Relaxed surfaces of Ta2MnAl3 (P63/mmc)

Miller indices refer to the conventional cell with roughly a = 5.1 Å, c = 8.2 Å. A slab's termination, or an adsorbate's site, needn't be the most stable one. Unless it was free, the lattice is the bulk crystal's, which may come from another functional.

A (10-10) slab (24 Al, 8 Mn and 16 Ta atoms), relaxed in r2SCAN:
48
Lattice="5.0996 0 0 0 8.1598 0 0 0 31.0276" pbc="T T F"
Al 2.55 6.12 7.18
Ta 0 4.633 7.784
Ta 0 7.607 7.784
Al 1.222 2.04 8.022
Al 3.878 2.04 8.022
Mn 2.55 4.088 8.753
Mn 2.55 8.152 8.752
Al 1.295 6.12 9.702
Al 3.805 6.12 9.702
Al 2.55 2.04 10.317
Ta 0 0.493 10.397
Ta 0 3.587 10.397
Ta 2.55 4.583 11.878
Al 0 6.12 11.855
Ta 2.55 7.657 11.878
Al 1.294 2.04 12.538
Al 3.806 2.04 12.538
Mn 0 0.004 13.328
Mn 0 4.076 13.328
Al 1.289 6.12 14.071
Al 3.811 6.12 14.071
Ta 2.55 0.5 14.766
Al 0 2.04 14.782
Ta 2.55 3.58 14.766
Al 2.55 6.12 16.246
Ta 0 4.58 16.262
Ta 0 7.66 16.262
Al 1.261 2.04 16.956
Al 3.838 2.04 16.956
Mn 2.55 4.084 17.7
Mn 2.55 8.155 17.7
Al 1.256 6.12 18.49
Al 3.844 6.12 18.49
Ta 0 0.503 19.15
Ta 0 3.577 19.15
Al 2.55 2.04 19.172
Ta 2.55 4.573 20.631
Ta 2.55 7.667 20.631
Al 0 6.12 20.711
Al 1.255 2.04 21.325
Al 3.845 2.04 21.325
Mn 0 0.008 22.275
Mn 0 4.072 22.275
Al 1.328 6.12 23.006
Al 3.771 6.12 23.006
Ta 2.55 0.553 23.244
Ta 2.55 3.527 23.244
Al 0 2.04 23.848

A (20-21) slab (60 Al, 20 Mn and 40 Ta atoms), relaxed in r2SCAN:
120
Lattice="10.1534 0 0 -2.5614 16.9049 0 0 0 25.5427" pbc="T T F"
Mn -0.036 0.234 7.462
Al -0.031 2.643 8.124
Al 5.046 2.302 8.212
Al 6.276 10.75 8.175
Al -1.248 10.769 8.193
Al 1.2 10.776 8.184
Al 3.828 10.798 8.203
Ta 2.546 3.833 8.278
Ta 7.552 3.831 8.27
Al 2.511 6.597 8.416
Al 7.58 6.595 8.413
Mn 7.571 13.02 8.447
Ta 5.04 8.213 8.548
Mn 2.492 13.08 8.459
Ta -0.031 8.211 8.555
Al -1.295 15.214 8.613
Al 6.286 15.213 8.628
Al 1.255 15.319 8.639
Al 3.738 15.308 8.636
Ta 2.437 0.972 8.976
Ta 7.677 0.97 8.984
Ta -0.031 5.222 9.206
Ta 5.05 5.156 9.209
Mn 2.514 8.982 9.443
Mn 7.585 8.976 9.449
Ta -0.039 12.914 10.021
Ta 5.036 12.913 10.025
Al 2.497 11.376 10.385
Al 7.574 11.361 10.385
Ta -0.014 0.324 10.495
Ta 5.051 0.288 10.463
Al 1.206 2.926 10.493
Al 3.818 2.891 10.498
Al 6.282 2.89 10.494
Al 8.894 2.929 10.494
Mn 2.521 5.063 10.628
Mn 7.572 5.064 10.629
Al 1.242 7.226 10.794
Al 3.775 7.22 10.788
Al 6.312 7.224 10.789
Al 8.847 7.221 10.795
Ta -0.027 9.881 10.834
Ta 5.049 9.881 10.829
Al -0.036 15.687 10.797
Al 5.012 15.689 10.799
Ta 2.488 14.232 11.225
Ta 7.57 14.23 11.217
Mn 2.5 1.147 11.758
Mn 7.606 1.147 11.752
Ta -0.031 4.981 12.217
Ta 5.047 4.972 12.222
Ta 2.492 9.317 12.508
Ta 7.572 9.317 12.503
Al 1.241 11.948 12.529
Al -1.33 11.957 12.525
Al 3.745 11.951 12.528
Al 6.317 11.959 12.521
Al 2.508 3.519 12.642
Al 7.581 3.518 12.64
Mn -0.044 14.117 12.773
Mn 5.028 14.115 12.768
Al -0.036 7.81 12.901
Al 5.036 7.808 12.898
Ta -0.027 2.01 13.037
Ta 5.053 2.01 13.033
Al -1.334 16.273 13.02
Al 1.238 16.281 13.012
Al 3.742 16.284 13.011
Al 6.314 16.275 13.016
Ta 7.576 6.346 13.323
Ta 2.498 6.355 13.318
Mn -0.061 10.18 13.789
Mn 5.045 10.18 13.782
Ta 2.496 14 14.315
Ta 7.567 14.002 14.323
Ta 2.495 1.446 14.711
Ta 7.572 1.446 14.707
Al 6.303 4.101 14.746
Al 8.852 4.106 14.746
Al -0.028 12.543 14.742
Al 5.02 12.545 14.744
Al 1.233 4.103 14.751
Al 3.769 4.107 14.752
Mn -0.027 6.263 14.912
Mn 5.024 6.264 14.912
Al 1.263 8.438 15.046
Al 3.727 8.436 15.043
Al 6.339 8.401 15.048
Al 8.804 8.398 15.047
Ta 7.559 11.003 15.045
Ta 2.495 11.039 15.077
Al 2.487 16.855 15.155
Al 7.563 16.871 15.155
Ta -0.053 15.319 15.515
Ta 5.022 15.318 15.52
Mn 5.031 2.345 16.097
Mn -0.04 2.351 16.091
Ta 7.576 6.104 16.334
Ta 2.495 6.171 16.331
Ta -0.132 10.357 16.556
Ta 5.109 10.354 16.565
Al 1.246 12.923 16.904
Al 3.729 12.913 16.901
Al -1.302 13.02 16.912
Al 6.278 13.016 16.928
Ta 2.505 3.114 16.992
Ta 7.575 3.117 16.985
Al -0.035 4.732 17.128
Al 5.034 4.73 17.124
Mn 2.492 15.152 17.081
Mn 7.565 15.212 17.094
Al 3.717 0.529 17.337
Al 8.793 0.558 17.348
Ta -0.007 7.496 17.271
Ta 4.999 7.494 17.262
Al 2.499 9.025 17.328
Al 1.269 0.577 17.366
Al 6.345 0.551 17.356
Al 7.576 8.682 17.417
Mn 7.583 11.092 18.078

A (11-20) slab (36 Al, 12 Mn and 24 Ta atoms), relaxed in r2SCAN with the first 24 atoms held:
72
Lattice="8.1598 0 0 0 8.7798 0 0 0 28.9373" pbc="T T F"
Mn 0 0 12.55
Mn 4.08 0 12.55
Al 2.04 1.479 12.55
Ta 4.573 2.932 12.55
Ta 7.666 2.932 12.55
Ta 0.494 5.847 12.55
Ta 3.586 5.847 12.55
Al 6.12 7.301 12.55
Al 6.12 0.739 13.838
Al 2.04 3.651 13.811
Al 6.12 5.129 13.811
Al 2.04 8.041 13.838
Ta 0.494 1.458 15.099
Ta 3.586 1.458 15.099
Al 6.12 2.911 15.099
Mn 0 4.39 15.099
Mn 4.08 4.39 15.099
Al 2.04 5.869 15.099
Ta 4.573 7.322 15.099
Ta 7.666 7.322 15.099
Al 6.12 0.739 16.361
Al 2.04 3.651 16.388
Al 6.12 5.129 16.388
Al 2.04 8.041 16.361
Mn 0 0 7.26
Mn 4.08 0 7.26
Al 2.04 1.556 7.284
Al 6.12 7.224 7.284
Ta 4.562 2.891 7.764
Ta 7.678 2.891 7.763
Ta 0.482 5.889 7.763
Ta 3.598 5.889 7.764
Al 6.12 0.715 8.625
Al 2.04 3.693 8.591
Al 6.12 5.087 8.591
Al 2.04 8.065 8.625
Ta 0.494 1.492 9.985
Ta 3.586 1.492 9.985
Mn 0 4.39 10.01
Mn 4.08 4.39 10.01
Ta 4.574 7.288 9.985
Ta 7.666 7.288 9.985
Al 6.12 2.9 10.059
Al 2.04 5.879 10.059
Al 6.12 0.701 11.218
Al 2.04 8.078 11.218
Al 2.04 3.639 11.274
Al 6.12 5.141 11.274
Mn 0 0 17.641
Mn 4.08 0 17.641
Al 2.04 1.479 17.643
Al 6.12 7.301 17.643
Ta 4.57 2.931 17.659
Ta 7.669 2.931 17.659
Ta 0.491 5.849 17.659
Ta 3.589 5.849 17.659
Al 6.12 0.811 18.932
Al 2.04 3.696 18.927
Al 6.12 5.084 18.927
Al 2.04 7.969 18.932
Ta 0.49 1.434 20.036
Ta 3.591 1.434 20.036
Ta 4.569 7.346 20.036
Ta 7.67 7.346 20.036
Mn 0 4.39 20.303
Mn 4.08 4.39 20.303
Al 6.12 2.872 20.523
Al 2.04 5.908 20.523
Al 6.12 0.366 21.412
Al 2.04 8.413 21.412
Al 2.04 3.219 21.476
Al 6.12 5.561 21.476

A (10-11) slab (36 Al, 12 Mn and 24 Ta atoms), relaxed in r2SCAN with the first 24 atoms held:
72
Lattice="9.6223 0 0 2.7027 9.7871 0 0 0 25.8868" pbc="T T F"
Ta 9.447 2.631 11.329
Ta 10.798 7.525 11.329
Al 6.629 3.396 11.402
Al 7.981 8.29 11.402
Mn 4.217 4.054 11.739
Mn 5.568 8.948 11.739
Ta 7.258 0.584 12.148
Al 1.804 4.713 12.076
Ta 8.609 5.478 12.148
Al 3.156 9.606 12.076
Ta 2.447 1.907 12.8
Ta 3.798 6.801 12.8
Al 4.595 0.01 13.362
Al 5.264 2.431 13.362
Al 5.947 4.903 13.362
Al 6.615 7.325 13.362
Mn 7.677 3.099 13.679
Mn 9.028 7.993 13.679
Al 9.407 1.295 13.995
Al 10.089 3.767 13.995
Al 10.758 6.188 13.995
Al 11.441 8.661 13.995
Ta 3.284 4.291 14.557
Ta 4.635 9.185 14.557
Al 8.138 0.352 7.352
Al 9.49 5.246 7.352
Mn 5.464 1.08 7.7
Mn 6.815 5.973 7.7
Ta 2.43 4.543 7.777
Ta 3.781 9.437 7.777
Al 3.017 1.754 7.917
Al 4.368 6.648 7.917
Ta 9.965 2.5 8.418
Ta 11.317 7.393 8.418
Ta 5.043 3.835 9.035
Ta 6.394 8.728 9.035
Al 7.267 1.911 9.421
Al 7.956 4.36 9.439
Al 8.618 6.804 9.421
Al 9.307 9.254 9.439
Mn 9.018 0.12 9.805
Mn 10.37 5.013 9.805
Al 1.851 0.797 10.128
Al 2.507 3.171 10.124
Al 3.202 5.691 10.128
Al 3.858 8.065 10.124
Ta 4.637 1.314 10.677
Ta 5.989 6.208 10.677
Ta 6.738 0.721 15.18
Ta 8.089 5.614 15.18
Al 3.898 1.495 15.3
Al 5.249 6.389 15.3
Mn 1.495 2.145 15.662
Mn 2.847 7.038 15.662
Al 8.645 2.831 15.934
Al 9.997 7.724 15.934
Ta 5.901 3.57 16.051
Ta 7.253 8.463 16.051
Ta 10.736 4.876 16.638
Ta 12.088 9.77 16.638
Al 2.569 0.489 17.319
Al 3.266 3.017 17.325
Al 3.92 5.382 17.319
Al 4.617 7.911 17.325
Mn 5.109 1.153 17.532
Mn 6.46 6.046 17.532
Al 7.525 1.803 17.983
Ta 0.662 2.371 18.027
Al 8.219 4.272 18.001
Al 8.877 6.696 17.983
Ta 2.013 7.264 18.027
Al 9.57 9.166 18.001

A (11-22) slab (36 Al, 12 Mn and 24 Ta atoms), relaxed in r2SCAN:
72
Lattice="8.7798 0 0 0 9.6223 0 0 0 27.8736" pbc="T T F"
Al 5.913 9.248 7.444
Al 3.664 0.39 8.316
Al 0.624 5.328 8.331
Al 8.036 0.278 8.402
Mn 8.553 2.949 8.429
Al 5.474 4.944 8.377
Mn 4.409 7.523 8.377
Ta 3.066 3.269 8.569
Ta 1.43 8.027 8.571
Ta 5.79 2.184 8.968
Ta 7.332 7.204 8.953
Al 1.472 1.083 9.502
Al 2.909 5.829 9.567
Ta 7.318 4.517 10.485
Ta 5.867 9.306 10.471
Mn 4.361 4.046 10.624
Al 5.157 6.448 10.64
Al 3.657 1.558 10.678
Al 8.021 1.675 10.665
Al 0.731 6.398 10.689
Mn 0.037 8.907 10.676
Ta 1.479 3.642 10.916
Ta 2.899 8.434 10.94
Al 5.862 2.338 11.792
Al 7.303 7.16 11.789
Ta 1.454 1.021 12.587
Ta 2.94 5.833 12.586
Al 3.646 3.024 12.841
Al 8.045 2.998 12.836
Al 5.112 7.797 12.82
Mn 4.37 0.604 12.882
Mn 0.002 5.419 12.878
Al 0.745 7.828 12.865
Ta 7.328 0.181 13.137
Ta 5.851 4.993 13.126
Al 1.487 3.682 13.928
Al 2.903 8.48 13.946
Ta 5.842 2.358 14.737
Ta 7.319 7.169 14.747
Mn 0.02 1.935 14.991
Al 3.646 4.334 15.008
Mn 4.388 6.743 14.995
Al 0.744 9.138 15.033
Al 5.125 9.164 15.038
Al 8.058 4.365 15.054
Ta 2.936 1.518 15.286
Ta 1.451 6.329 15.287
Al 7.308 0.202 16.081
Al 5.867 5.001 16.084
Ta 1.492 3.728 16.933
Ta 2.911 8.52 16.957
Al 5.149 0.865 17.209
Al 0.734 0.981 17.195
Mn 4.353 3.255 17.198
Al 8.013 5.714 17.234
Al 3.659 5.764 17.185
Mn 0.03 8.116 17.249
Ta 7.303 2.856 17.402
Ta 5.852 7.645 17.388
Al 1.481 6.333 18.307
Al 2.918 1.456 18.371
Ta 7.38 0.356 18.906
Ta 5.839 4.958 18.92
Ta 2.96 4.135 19.302
Ta 1.324 8.893 19.304
Mn 4.617 9.212 19.445
Al 5.134 2.261 19.471
Mn 8.761 4.639 19.496
Al 3.767 6.833 19.543
Al 7.696 7.218 19.497
Al 0.726 2.15 19.558
Al 7.257 2.914 20.429
